Relaxed structures: Fm-3m BaSe(100) on P21/c TaON(11-1)

4 cells of BaSe(100) on 2 of TaON(11-1), with [001] along [101]; the film is strained by −0.5% and −4.5% in the plane and +1.0% along its normal. The learned potential PET-MAD placed the film on the substrate, for up to three pairs of terminations. DFT then relaxed up to 6 Å on each side of the interface, with the rest of the substrate held and the rest of the film rigid, and the same atoms of each slab alone.

The interface (24 Ba, 48 N, 48 O, 24 Se and 48 Ta atoms), relaxed in r2SCAN+rVV10:
192
Lattice="6.5438 0 0 -0.3362 12.6887 0 0 0 50.4" pbc="T T F"
O 4.089 2.143 6.951
O 0.649 8.487 6.951
N 1.186 1.317 7.248
N 4.29 7.661 7.248
N 5.754 4.385 7.293
N 2.314 10.729 7.293
O 5.665 0.135 7.707
Ta 5.869 2.36 7.717
O 2.225 6.479 7.707
Ta 2.429 8.705 7.717
O 2.901 4.214 7.999
Ta 4.271 5.789 7.96
O 6.005 10.558 7.999
Ta 0.831 12.133 7.96
Ta 2.66 2.187 8.295
Ta 0.931 5.063 8.264
Ta 5.764 8.532 8.295
Ta 4.035 11.407 8.264
N 3.007 0.143 8.73
N 6.111 6.487 8.73
N 0.81 3.153 8.967
N 3.914 9.498 8.967
O 4.774 2.341 9.316
O 1.334 8.686 9.316
O 3.967 6.031 9.891
O 0.528 12.375 9.891
N 1.282 5.365 10.281
N 4.386 11.709 10.281
N 2.562 2.02 10.466
N 5.666 8.365 10.466
Ta 5.969 6.264 10.771
Ta 2.529 12.609 10.771
Ta 1.175 3.397 11.012
O 5.7 4.272 10.981
Ta 4.279 9.741 11.012
O 2.26 10.617 10.981
Ta 4.399 2.723 11.238
Ta 0.959 9.067 11.238
O 6.407 1.862 11.323
O 2.967 8.206 11.323
Ta 2.67 6.247 11.511
Ta 5.774 12.591 11.511
N 3.019 4.136 11.766
N 6.123 10.48 11.766
N 4.255 0.787 11.994
N 0.815 7.132 11.994
O 1.554 0.071 12.325
O 4.658 6.415 12.325
O 0.877 3.72 12.998
O 3.981 10.065 12.998
N 4.733 3.007 13.332
N 1.293 9.351 13.332
N 2.523 6.002 13.562
N 5.626 12.346 13.562
Ta 2.867 3.895 13.819
Ta 5.971 10.239 13.819
Ta 4.587 1.079 14.093
O 2.597 1.918 14.05
Ta 1.147 7.424 14.093
O 5.701 8.262 14.05
Ta 1.284 0.358 14.295
O 6.378 5.863 14.338
Ta 4.388 6.702 14.295
O 2.938 12.207 14.338
Ta 6.108 3.886 14.569
Ta 2.668 10.23 14.569
N 6.453 1.779 14.826
N 3.013 8.124 14.826
N 4.243 4.774 15.056
N 0.803 11.119 15.056
O 1.554 4.061 15.39
O 4.658 10.405 15.39
O 4.317 1.366 16.063
O 0.877 7.71 16.063
N 1.629 0.652 16.397
N 4.733 6.997 16.397
N 5.963 3.648 16.627
N 2.523 9.992 16.627
Ta 6.307 1.541 16.884
Ta 2.867 7.885 16.884
O 2.597 5.908 17.115
O 5.701 12.252 17.115
Ta 4.587 5.069 17.158
Ta 1.147 11.414 17.158
O 3.274 3.509 17.403
Ta 1.284 4.348 17.36
O -0.166 9.853 17.403
Ta 4.388 10.692 17.36
Ta 3.004 1.532 17.634
Ta 6.108 7.876 17.634
N -0.091 5.769 17.891
N 3.013 12.114 17.891
N 1.139 2.42 18.121
N 4.243 8.765 18.121
O 4.994 1.707 18.455
O 1.554 8.051 18.455
O 4.317 5.356 19.128
O 0.877 11.701 19.128
N 1.615 4.643 19.432
N 4.739 10.998 19.491
N 2.855 1.275 19.692
N 5.963 7.648 19.695
Ta 6.307 5.531 19.913
Ta 2.855 11.871 19.985
O 6 3.569 20.136
Ta 1.47 2.704 20.186
Ta 4.582 9.07 20.241
O 2.593 9.899 20.159
Ta 4.686 2.016 20.43
Ta 1.291 8.357 20.443
O 0.159 1.158 20.474
O 3.277 7.5 20.452
Ta 2.987 5.509 20.653
Ta 6.165 11.865 20.737
N 3.291 3.41 20.949
N -0.091 9.76 20.986
N 4.602 0.052 21.215
N 1.142 6.402 21.159
O 4.978 5.744 21.476
O 1.591 12.043 21.596
O 1.109 3.053 22.11
O 4.27 9.383 22.222
N 4.964 2.323 22.479
N 1.686 8.556 22.512
N 2.853 5.268 22.678
N 6.015 11.658 22.817
Ta 3.108 3.242 23.114
Ta -0.156 9.571 23.06
Ta 4.897 0.374 23.194
Ta 1.48 6.675 23.178
O 2.861 1.21 23.369
O 0.145 5.199 23.427
Ta 4.73 5.95 23.38
O 6.102 7.535 23.437
Ta 6.406 3.14 23.625
Ta 1.218 12.341 23.739
Ta 3.183 9.275 23.934
N 0.013 1.163 24.14
N 1.364 10.345 24.15
O 3.385 11.807 24.124
N 4.609 4.155 24.214
N 3.275 7.274 24.154
O 1.715 3.346 24.503
O 5.067 9.651 24.518
Se 0.726 12.229 26.541
Se 0.343 5.92 26.671
Ba 0.055 9.055 26.66
Ba 3.592 5.698 26.761
Se 3.229 9.019 26.814
Ba 3.892 12.142 26.809
Ba 0.843 2.653 26.947
Se 4.107 2.545 27.101
Ba 0.414 5.848 30.06
Se 3.689 5.824 30.087
Se 0.264 9.029 30.061
Ba 3.551 8.979 30.095
Se 3.682 12.137 30.128
Ba 0.409 12.178 30.107
Ba 3.929 2.643 30.212
Se 0.663 2.662 30.204
Ba 0.552 2.644 33.45
Se 3.824 2.644 33.45
Se 0.469 5.817 33.45
Ba 3.74 5.817 33.45
Ba 0.384 8.989 33.45
Se 3.656 8.989 33.45
Se 0.3 12.161 33.45
Ba 3.572 12.161 33.45
Se 0.552 2.644 36.788
Ba 3.824 2.644 36.788
Ba 0.469 5.817 36.788
Se 3.74 5.817 36.788
Se 0.384 8.989 36.788
Ba 3.656 8.989 36.788
Ba 0.3 12.161 36.788
Se 3.572 12.161 36.788
Ba 0.557 2.648 40.13
Se 3.828 2.649 40.127
Se 0.472 5.821 40.127
Ba 3.745 5.82 40.13
Ba 0.389 8.992 40.13
Se 3.66 8.994 40.127
Se 0.304 12.166 40.127
Ba 3.577 12.164 40.13
Se 0.559 2.65 43.413
Ba 3.829 2.649 43.396
Ba 0.473 5.821 43.396
Se 3.747 5.822 43.413
Se 0.391 8.994 43.413
Ba 3.661 8.993 43.396
Ba 0.305 12.166 43.396
Se 3.579 12.166 43.413

The strained slab of Fm-3m BaSe(100) alone (24 Ba and 24 Se atoms), relaxed in r2SCAN+rVV10:
48
Lattice="6.5438 0 0 -0.3362 12.6887 0 0 0 30.24" pbc="T T F"
Ba 0.498 2.576 6.844
Se 3.772 2.576 6.827
Se 0.416 5.749 6.827
Ba 3.686 5.748 6.844
Ba 0.33 8.92 6.844
Se 3.604 8.921 6.827
Se 0.248 12.093 6.827
Ba 3.518 12.092 6.844
Se 0.496 2.575 10.112
Ba 3.767 2.575 10.109
Ba 0.411 5.747 10.109
Se 3.683 5.748 10.112
Se 0.328 8.92 10.112
Ba 3.599 8.919 10.109
Ba 0.243 12.091 10.109
Se 3.515 12.092 10.112
Ba 0.494 2.572 13.45
Se 3.766 2.572 13.45
Se 0.41 5.744 13.45
Ba 3.682 5.744 13.45
Ba 0.326 8.916 13.45
Se 3.598 8.916 13.45
Se 0.242 12.089 13.45
Ba 3.514 12.089 13.45
Se 0.494 2.572 16.788
Ba 3.766 2.572 16.788
Ba 0.41 5.744 16.788
Se 3.682 5.744 16.788
Se 0.326 8.916 16.788
Ba 3.598 8.916 16.788
Ba 0.242 12.089 16.788
Se 3.514 12.089 16.788
Ba 0.498 2.575 20.13
Se 3.769 2.577 20.128
Se 0.413 5.749 20.128
Ba 3.686 5.748 20.13
Ba 0.33 8.92 20.13
Se 3.601 8.921 20.128
Se 0.245 12.093 20.128
Ba 3.518 12.092 20.13
Se 0.5 2.578 23.413
Ba 3.77 2.577 23.396
Ba 0.414 5.749 23.396
Se 3.688 5.75 23.413
Se 0.332 8.922 23.413
Ba 3.602 8.921 23.396
Ba 0.246 12.093 23.396
Se 3.52 12.094 23.413
